Relaxed surfaces of PdCs2I5Cu (P4/mmm)

Miller indices refer to the conventional cell with roughly a = 8.3 Å, c = 5.1 Å. A slab's termination, or an adsorbate's site, needn't be the most stable one. Unless it was free, the lattice is the bulk crystal's, which may come from another functional.

A (111) slab (12 Cs, 6 Cu, 30 I and 6 Pd atoms), relaxed in r2SCAN with the first 20 atoms held:
54
Lattice="9.7932 0 0 4.4098 18.8321 0 0 0 27.9966" pbc="T T F"
I 9.306 0.367 12.062
I 6.615 9.783 12.062
I 9.908 7.3 12.25
I 7.216 16.716 12.25
Cs 3.064 1.382 13.998
Cu 7.961 1.382 13.998
I 9.908 3.964 13.998
Pd 1.718 6.09 13.998
Cs 6.615 6.09 13.998
I 3.322 8.216 13.998
Cu 5.269 10.798 13.998
Cs 10.165 10.798 13.998
I 7.216 13.38 13.998
Cs 3.923 15.506 13.998
Pd 8.82 15.506 13.998
I 10.423 17.632 13.998
I 3.322 4.881 15.747
I 10.423 14.297 15.747
I 6.615 2.397 15.934
I 3.923 11.813 15.934
I 9.792 14.443 8.32
I 2.84 5.276 8.448
I 6.112 17.321 8.494
I 9.986 10.917 9.487
Cs 10.055 17.966 9.926
I 2.898 1.922 9.97
Pd 11.366 13.192 10.019
Cs 9.389 3.891 10.077
Pd 4.469 4.059 10.146
I 6.182 6.083 10.06
Cs 3.315 8.569 10.121
Cs 6.522 13.588 10.052
I 12.845 15.332 10.139
Cu 6.03 18.527 10.659
Cu 9.012 9.502 11.265
I 3.207 12.044 11.787
I 6.05 2.763 11.854
I 7.179 9.417 16.143
I 0.229 0.137 16.209
Cu 4.217 2.679 16.731
Cu 11.609 12.486 17.337
Cs 9.915 3.611 17.876
I 7.047 6.098 17.936
Pd 8.76 8.122 17.851
Cs 3.841 8.289 17.919
I 4.795 15.68 17.858
Cs 11.117 17.425 17.945
I 10.332 10.258 18.026
Pd 6.273 17.821 17.978
Cs 7.585 13.047 18.07
I 3.244 1.263 18.51
I 10.39 6.904 19.548
I 11.527 13.691 19.503
I 7.847 16.569 19.676

A (111) slab (6 Cs, 3 Cu, 15 I and 3 Pd atoms), relaxed in r2SCAN with the first 11 atoms held:
27
Lattice="9.7932 0 0 2.6917 9.416 0 0 0 27.8092" pbc="T T F"
I 8.705 6.565 11.875
I 11.998 9.049 12.062
I 2.806 2.117 12.25
I 6.013 1.2 13.998
Pd 4.41 3.326 13.998
Cs 9.306 3.326 13.998
I 2.806 5.452 13.998
Cs 5.756 8.034 13.998
Cu 10.652 8.034 13.998
I 6.013 4.535 15.747
I 9.306 7.019 15.934
I 2.001 1.509 8.364
I 5.485 4.137 8.451
Cs 5.629 0.638 9.91
Cs 2.16 5.237 9.91
I 8.61 3.187 10.2
Pd 7.026 5.299 10.221
I 5.43 7.402 10.2
Cu 1.153 0.87 10.562
I 12.483 9.415 16.187
Cu 7.613 5.741 17.152
Cs 6.368 1.154 17.809
Cs 2.86 5.806 17.809
Pd 1.57 1.184 17.973
I 9.675 3.306 18.03
I 5.837 8.393 18.03
I 3.206 2.418 19.636

A (101) slab (12 Cs, 6 Cu, 30 I and 6 Pd atoms), relaxed in r2SCAN with the first 22 atoms held:
54
Lattice="9.7932 0 0 0 16.6789 0 0 0 29.4963" pbc="T T F"
Cs 4.038 4.17 12.562
Cu 8.934 4.17 12.562
Cs 4.038 12.509 12.562
Cu 8.934 12.509 12.562
I 6.987 1.883 13.761
I 6.987 6.456 13.761
I 6.987 10.222 13.761
I 6.987 14.796 13.761
Cs 0.487 0 14.748
Pd 5.383 0 14.748
I 0.487 4.17 14.748
Cs 0.487 8.339 14.748
Pd 5.383 8.339 14.748
I 0.487 12.509 14.748
I 3.78 1.883 15.735
I 3.78 6.456 15.735
I 3.78 10.222 15.735
I 3.78 14.796 15.735
Cu 1.833 4.17 16.934
Cs 6.729 4.17 16.934
Cu 1.833 12.509 16.934
Cs 6.729 12.509 16.934
Cs 1.51 12.509 8.45
I 4.393 1.91 8.99
I 4.393 6.43 8.99
I 4.389 10.158 9.295
I 4.389 14.86 9.295
Cu 5.317 4.17 9.64
Pd 2.847 0.111 10.273
I 7.799 4.17 10.323
Pd 2.847 8.229 10.273
Cs 7.602 0.046 10.42
Cs 7.602 8.293 10.42
I 7.878 12.509 10.354
I 1.229 1.97 11.231
I 1.229 6.37 11.231
I 1.254 10.051 11.316
I 1.254 14.967 11.316
I 9.512 1.712 18.181
I 9.512 6.628 18.181
I 9.538 10.309 18.266
I 9.538 14.709 18.266
I 2.889 4.17 19.142
Cs 3.165 8.386 19.076
Cs 3.165 16.633 19.076
Pd 7.92 8.45 19.223
I 2.968 12.509 19.174
Pd 7.92 16.568 19.223
Cu 5.45 12.509 19.856
I 6.378 1.819 20.201
I 6.378 6.521 20.201
I 6.373 10.249 20.506
I 6.373 14.769 20.506
Cs 9.256 4.17 21.046

A (001) slab (12 Cs, 6 Cu, 30 I and 6 Pd atoms), relaxed in r2SCAN with the first 24 atoms held:
54
Lattice="8.3395 0 0 0 16.6789 0 0 0 31.7827" pbc="T T F"
Cs 4.17 0 13.324
Cs 0 4.17 13.324
I 4.17 4.17 13.324
Cs 4.17 8.339 13.324
Cs 0 12.509 13.324
I 4.17 12.509 13.324
Pd 0 0 15.891
I 1.883 1.883 15.891
I 6.456 1.883 15.891
Cu 4.17 4.17 15.891
I 1.883 6.456 15.891
I 6.456 6.456 15.891
Pd 0 8.339 15.891
I 1.883 10.222 15.891
I 6.456 10.222 15.891
Cu 4.17 12.509 15.891
I 1.883 14.796 15.891
I 6.456 14.796 15.891
Cs 4.17 0 18.458
Cs 0 4.17 18.458
I 4.17 4.17 18.458
Cs 4.17 8.339 18.458
Cs 0 12.509 18.458
I 4.17 12.509 18.458
Cs 4.17 16.511 8.435
Cs 0 12.319 8.5
I 4.17 12.36 8.479
I 1.863 6.202 10.372
I 6.476 6.202 10.372
I 1.867 1.881 10.598
I 6.473 1.881 10.598
Pd 0 0.019 10.678
Pd 0 8.112 10.748
I 1.838 14.813 10.767
I 6.501 14.813 10.767
I 1.863 10.02 10.854
I 6.476 10.02 10.854
Cu 4.17 11.534 10.875
Cu 4.17 5.821 11.322
Cu 4.17 14.16 20.461
I 1.863 1.68 20.928
I 6.476 1.68 20.928
Cu 4.17 3.195 20.908
I 1.838 6.474 21.016
I 6.501 6.474 21.016
Pd 0 16.452 21.035
Pd 0 8.359 21.105
I 1.867 10.22 21.185
I 6.473 10.22 21.185
I 1.863 14.542 21.411
I 6.476 14.542 21.411
Cs 0 3.979 23.283
I 4.17 4.021 23.304
Cs 4.17 8.172 23.348

A (102) slab (10 Cs, 5 Cu, 25 I and 5 Pd atoms), relaxed in r2SCAN with the first 18 atoms held:
45
Lattice="8.3395 0 0 0 17.4513 0 0 0 27.9748" pbc="T T F"
I 1.883 17.162 11.751
I 6.456 17.162 11.751
Cs 0 6.251 12.424
I 4.17 6.251 12.424
Cu 4.17 14.977 12.424
I 1.883 12.791 13.097
I 6.456 12.791 13.097
Cs 4.17 2.266 13.651
Pd 0 10.991 13.651
I 1.883 9.192 14.205
I 6.456 9.192 14.205
Cu 4.17 7.006 14.878
Cs 0 15.732 14.878
I 4.17 15.732 14.878
I 1.883 4.821 15.551
I 6.456 4.821 15.551
Pd 0 3.021 16.105
Cs 4.17 11.747 16.105
I 1.84 11.037 8.245
I 6.499 11.037 8.245
Pd 0 9.259 8.745
Cs 4.17 0.761 8.938
I 1.836 7.305 9.088
I 6.504 7.305 9.088
Cs 0 13.966 9.925
Cu 4.17 7.321 9.953
I 4.17 14.327 10.034
I 1.862 3.272 10.628
I 6.478 3.272 10.628
Cs 4.17 10.408 11.137
Pd 0 1.505 11.217
I 1.846 1.239 16.701
I 6.494 1.239 16.701
Cs 0 7.871 17.202
I 4.17 7.543 17.376
Cu 4.17 15.514 17.465
I 1.86 14.012 18.023
I 6.48 14.012 18.023
Cs 4.17 3.62 18.35
Pd 0 12.198 18.637
Cu 4.17 9.761 18.698
I 1.883 10.453 19.517
I 6.456 10.453 19.517
I 4.17 16.95 19.542
Cs 0 16.916 19.571
